Relaxed point defects in AlGa3N4 (P-4m2)

Each is one defect in a periodic cell, named by the atoms that it adds and removes. Nearby atoms may have rearranged, and its site needn't be the most stable one. Unless it was free, the lattice is the bulk crystal's, which may come from another functional.

One N vacancy (Al10Ga30N39, net moment 1 μB), relaxed in r2SCAN:
79
Lattice="9.4794 3.1598 0 -3.1598 9.4794 0 -3.1598 -6.3196 8.9187" pbc="T T T"
Al -0.005 6.317 0.003
Al 3.161 6.312 0.015
Al 6.32 6.317 0.003
Al -0.001 9.482 0.003
Al 3.159 9.487 0.015
Al 6.325 9.482 0.003
N 0 1.58 1.038
N 3.169 1.586 1.043
N 6.311 4.734 1.043
N 0.002 7.898 1.049
N 6.318 7.901 1.049
N 6.313 1.588 1.056
N -0.003 4.738 1.051
N 3.166 4.732 1.056
N -3.157 7.901 1.051
N 3.16 7.9 1.062
Ga -1.59 1.579 2.175
Ga 1.59 1.581 2.175
Ga 4.738 1.586 2.204
Ga 7.897 1.578 2.189
Ga -1.582 4.745 2.192
Ga 1.582 4.741 2.189
Ga 4.741 4.734 2.204
Ga -1.577 7.894 2.192
Ga 1.576 7.9 2.204
Ga 4.744 7.899 2.204
N -1.601 0.001 3.308
N 1.596 -0.001 3.305
N 4.729 0.004 3.34
N -1.596 3.16 3.305
N 1.601 3.159 3.308
N -1.58 6.32 3.332
N 1.584 6.313 3.333
N 4.751 6.316 3.34
N 4.736 9.486 3.333
N 4.74 3.16 3.352
Ga -0.002 0.134 4.404
Ga 0.002 3.026 4.404
Ga 3.142 -0.01 4.47
Ga 6.312 0.004 4.464
Ga 3.15 3.15 4.473
Ga -3.142 3.169 4.47
Ga 6.33 3.17 4.473
Ga 0.002 6.274 4.459
Ga 3.167 6.315 4.464
Ga -3.162 6.365 4.459
N 3.155 -1.609 5.585
N -0.011 -1.484 5.566
N -3.063 1.59 5.618
N 3.063 1.57 5.618
N 6.29 1.584 5.598
N 0.011 4.644 5.566
N 3.19 4.735 5.598
N -3.155 4.769 5.585
N 3.16 7.9 5.592
Ga -1.591 -1.564 6.717
Ga 1.571 -1.571 6.713
Ga 4.736 -1.587 6.721
Ga 4.694 1.578 6.727
Ga -4.736 4.747 6.721
Ga -1.571 4.731 6.713
Ga 1.591 4.724 6.717
Ga 4.786 4.742 6.727
Ga -1.443 1.582 6.785
Ga 1.443 1.578 6.785
N 1.58 -3.16 7.846
N -1.577 -3.15 7.859
N -1.583 -0.02 7.894
N 1.58 -0.024 7.89
N 4.734 -0.003 7.866
N -4.734 3.163 7.866
N -1.58 3.184 7.89
N 1.583 3.18 7.894
N 4.74 3.16 7.867
N 1.577 6.31 7.859
Al -3.16 -3.156 8.91
Al 0.006 -3.157 8.909
Al 3.154 -3.162 8.909
Al 3.16 6.316 8.91
